Relaxed point defects in Ca2Ge7O16 (P-4b2)

Each is one defect in a periodic cell, named by the atoms that it adds and removes. Nearby atoms may have rearranged, and its site needn't be the most stable one. Unless it was free, the lattice is the bulk crystal's, which may come from another functional.

In in place of one Ge atom (Ca8Ge27InO64, charge -1), loosely relaxed in r2SCAN:
100
Lattice="0 0 9.3027 11.3725 0 0 0 11.3725 0" pbc="T T T"
Ca 9.498 3.806 0
Ge 1.521 4.17 0.009
Ca 1.893 7.577 0
In 4.165 9.844 0
Ca 3.819 1.892 0.054
O 8.203 0.296 1.011
O 8.914 5.97 1.038
O 1.923 2.67 1.09
O 7.634 3.004 1.079
O 2.496 5.378 1.058
O 9.422 8.696 1.07
O 3.131 11.256 1.147
O 5.71 1.261 1.155
O 0.01 4.366 1.165
O 0 7.049 1.166
O 3.706 8.16 1.203
O 5.848 9.893 1.345
O 10.582 1.599 1.558
O 4.912 4.062 1.551
O 6.459 7.155 1.579
O 0.762 9.821 1.561
Ge 0.733 2.145 2.301
Ge 6.455 3.558 2.284
Ge 0.022 5.705 2.32
Ge 4.966 7.754 2.346
Ge 10.618 9.235 2.273
Ge 5.754 11.321 2.346
Ge 9.221 0.745 2.381
Ge 3.568 4.927 2.392
Ge 7.861 6.414 2.389
Ge 2.092 10.682 2.422
O 7.35 4.869 3.123
O 9.774 10.587 3.106
O 1.5 0.802 3.212
O 4.195 6.358 3.22
O 7.109 0.04 3.484
O 1.36 5.697 3.48
O 10.048 5.712 3.471
O 4.422 11.351 3.509
O 8.731 1.969 3.576
O 5.994 2.481 3.597
O 0.28 3.251 3.606
O 3.001 3.714 3.567
O 8.373 7.631 3.577
O 11.086 8.177 3.611
O 2.67 9.442 3.562
O 5.4 8.811 3.696
Ge 7.23 1.541 4.648
Ca 3.808 1.86 4.644
Ge 1.527 4.181 4.648
Ge 4.17 9.853 4.649
Ca 9.514 3.824 4.651
Ge 9.871 7.212 4.654
Ca 1.899 7.581 4.65
Ca 7.55 9.493 4.654
O 3.128 11.084 5.603
O 8.171 0.307 5.701
O 1.947 2.683 5.724
O 7.655 3.042 5.722
O 2.491 5.397 5.691
O 8.942 5.964 5.696
O 3.757 8.355 5.738
O 9.404 8.686 5.735
O 5.729 1.42 5.814
O 0.027 4.359 5.831
O 0.015 7.045 5.822
O 5.669 10.106 5.789
O 6.492 7.187 6.086
O 0.675 9.882 6.085
O 10.557 1.659 6.179
O 4.901 4.085 6.192
Ge 0.731 2.171 6.913
Ge 6.432 3.533 6.918
Ge 4.998 7.776 6.877
Ge 10.616 9.253 6.91
Ge 5.636 0.065 6.952
Ge 9.245 0.766 7.017
Ge 3.552 4.929 7.028
Ge 0.022 5.705 6.981
Ge 7.833 6.417 6.999
Ge 2.076 10.65 6.957
O 1.476 0.771 7.723
O 7.284 4.895 7.74
O 4.139 6.445 7.738
O 9.747 10.595 7.752
O 4.208 0.154 7.953
O 6.95 0.025 8.142
O 1.366 5.684 8.135
O 10.057 5.692 8.137
O 2.478 9.388 8.099
O 8.691 1.947 8.22
O 3.015 3.734 8.231
O 8.359 7.605 8.211
O 11.066 8.181 8.245
O 5.575 8.815 8.151
O 5.983 2.515 8.288
O 0.288 3.224 8.264
Ca 7.585 9.507 9.242
Ge 7.196 1.51 9.301
Ge 9.859 7.203 9.291

In in place of one Ge atom (Ca8Ge27InO64, charge +1), loosely relaxed in r2SCAN:
100
Lattice="0 0 9.3027 11.3725 0 0 0 11.3725 0" pbc="T T T"
Ge 9.852 7.155 0.028
Ca 7.55 9.473 0.023
Ca 9.604 3.684 0.245
O 2.166 2.849 0.916
O 2.492 5.44 0.947
O 0.04 6.801 1.037
O 3.167 11.075 1.007
O 8.007 0.22 1.073
O 5.65 1.329 1.142
O 7.596 2.993 1.08
O 3.728 8.354 1.062
O 9.474 8.677 1.096
O 8.953 5.97 1.173
O 5.654 9.996 1.178
O 10.307 1.589 1.386
O 4.908 4.084 1.489
O 6.49 7.286 1.522
O 0.801 9.804 1.613
In 0.803 1.876 2
O 11.276 4.222 2.023
Ge 6.409 3.548 2.279
Ge 3.548 4.929 2.286
Ge 4.943 7.821 2.253
Ge 10.622 9.293 2.293
Ge 5.73 11.363 2.29
Ge 9.095 0.737 2.373
Ge 7.785 6.438 2.423
Ge 2.256 10.543 2.434
Ge 11.275 6.026 2.585
O 4.154 6.414 3.038
O 7.25 4.892 3.128
O 9.766 10.613 3.129
O 1.751 0.642 3.267
O 0.141 3.468 3.33
O 4.37 11.268 3.428
O 7.048 0.017 3.477
O 2.941 3.768 3.496
O 1.367 5.84 3.538
O 11.029 7.999 3.481
O 8.662 1.959 3.593
O 5.939 2.463 3.59
O 5.446 8.821 3.625
O 2.759 9.275 3.555
O 9.943 5.725 3.678
O 8.287 7.625 3.655
Ca 3.706 1.786 4.515
Ge 1.543 4.304 4.608
Ge 4.22 9.795 4.639
Ge 7.161 1.529 4.661
Ca 9.432 3.806 4.705
Ca 7.566 9.519 4.663
Ge 9.75 7.21 4.769
Ca 1.84 7.65 4.826
O 1.811 2.676 5.524
O 2.554 5.459 5.627
O 3.212 11.036 5.633
O 8.142 0.306 5.706
O 3.768 8.343 5.746
O 9.451 8.77 5.734
O 5.63 1.314 5.766
O 7.63 2.989 5.76
O 0.029 4.343 5.811
O 8.876 5.963 5.844
O 5.692 9.989 5.843
O 11.3 7.022 5.861
O 5.065 4.197 6.039
O 10.528 1.681 6.221
O 6.501 7.301 6.221
O 0.79 9.777 6.214
Ge 5.688 0.002 6.949
Ge 0.718 2.218 6.866
Ge 6.457 3.562 6.944
Ge 3.724 5.019 6.852
Ge 4.983 7.877 6.935
Ge 9.195 0.777 7.045
Ge 11.304 5.667 7.003
Ge 10.633 9.269 6.976
Ge 2.167 10.659 7.001
Ge 7.758 6.411 7.124
O 1.607 0.858 7.658
O 4.165 6.485 7.736
O 9.81 10.641 7.779
O 7.198 4.906 7.862
O 3.187 3.747 7.967
O 1.383 5.695 8.031
O 7.022 0.004 8.113
O 4.32 11.333 8.075
O 5.956 2.45 8.214
O 10.052 5.588 8.246
O 2.655 9.444 8.206
O 8.681 1.963 8.264
O 0.38 3.264 8.305
O 8.357 7.592 8.296
O 11.054 8.142 8.271
O 5.412 8.901 8.293
Ge 1.821 4.202 9.069
Ca 3.867 1.87 9.185
Ge 7.169 1.508 9.294
Ca 1.892 7.565 9.256
Ge 4.156 9.857 9.293

In in place of one Ge atom (Ca8Ge27InO64, atomic moments summing to 0.9 μB), loosely relaxed in r2SCAN:
100
Lattice="0 0 9.3027 11.3725 0 0 0 11.3725 0" pbc="T T T"
Ca 3.811 1.913 0.034
Ca 9.492 3.802 -0.001
Ge 1.514 4.175 0.005
Ca 1.885 7.569 -0.001
O 8.182 0.296 1.031
O 2.493 5.385 1.049
O 8.915 5.965 1.037
O 5.687 1.227 1.125
O 1.927 2.675 1.085
O 7.616 3.001 1.074
O 9.429 8.69 1.076
O 3.147 11.249 1.14
O 0.008 4.358 1.168
O 0 7.044 1.17
O 3.709 8.179 1.207
O 5.846 9.889 1.39
O 10.587 1.594 1.549
O 4.907 4.064 1.546
O 6.469 7.156 1.574
O 0.773 9.807 1.558
Ge 0.73 2.157 2.292
Ge 6.453 3.578 2.282
Ge 0.014 5.698 2.321
Ge 4.966 7.716 2.333
Ge 10.623 9.228 2.276
Ge 9.234 0.743 2.381
Ge 3.554 4.918 2.383
Ge 7.876 6.414 2.394
Ge 2.086 10.682 2.414
Ge 5.766 11.351 2.371
O 7.342 4.877 3.131
O 9.785 10.585 3.107
O 1.52 0.811 3.193
O 4.181 6.353 3.218
O 7.113 0.035 3.506
O 1.356 5.693 3.477
O 10.038 5.712 3.468
O 4.419 11.358 3.516
O 8.741 1.96 3.582
O 5.999 2.461 3.568
O 0.278 3.247 3.608
O 2.997 3.716 3.563
O 8.373 7.637 3.58
O 11.091 8.174 3.615
O 2.667 9.467 3.587
O 5.399 8.816 3.666
Ge 7.239 1.551 4.65
Ca 3.811 1.886 4.635
Ge 1.523 4.182 4.647
Ca 1.89 7.573 4.65
Ge 4.18 9.866 4.65
Ca 9.514 3.825 4.65
Ge 9.872 7.208 4.655
Ca 7.576 9.497 4.664
O 3.133 11.085 5.634
O 8.15 0.312 5.731
O 1.953 2.684 5.722
O 7.647 3.053 5.716
O 2.487 5.402 5.687
O 8.938 5.962 5.694
O 3.784 8.351 5.714
O 9.406 8.682 5.738
O 5.722 1.424 5.793
O 0.027 4.348 5.834
O 0.012 7.04 5.824
O 5.675 10.105 5.779
O 6.5 7.2 6.105
O 0.669 9.87 6.086
O 10.568 1.649 6.171
O 4.9 4.097 6.193
Ge 5.666 0.077 6.927
Ge 0.73 2.186 6.909
Ge 6.431 3.546 6.918
Ge 5 7.768 6.885
Ge 10.608 9.24 6.918
Ge 9.265 0.765 7.019
Ge 3.543 4.934 7.024
Ge 0.014 5.698 6.979
Ge 7.846 6.414 7.009
Ge 2.036 10.652 6.968
O 1.478 0.782 7.73
O 4.124 6.456 7.741
O 7.28 4.899 7.751
O 9.749 10.59 7.757
O 4.207 0.152 7.912
O 1.359 5.685 8.131
O 10.047 5.691 8.134
O 2.499 9.391 8.091
O 6.917 0 8.173
O 8.689 1.93 8.224
O 3.007 3.74 8.225
O 8.363 7.61 8.217
O 5.572 8.828 8.157
O 5.982 2.494 8.267
O 0.281 3.225 8.265
O 11.073 8.179 8.252
Ge 7.196 1.509 9.3
Ge 9.863 7.197 9.295
Ca 7.606 9.499 9.262
In 4.174 9.851 9.301
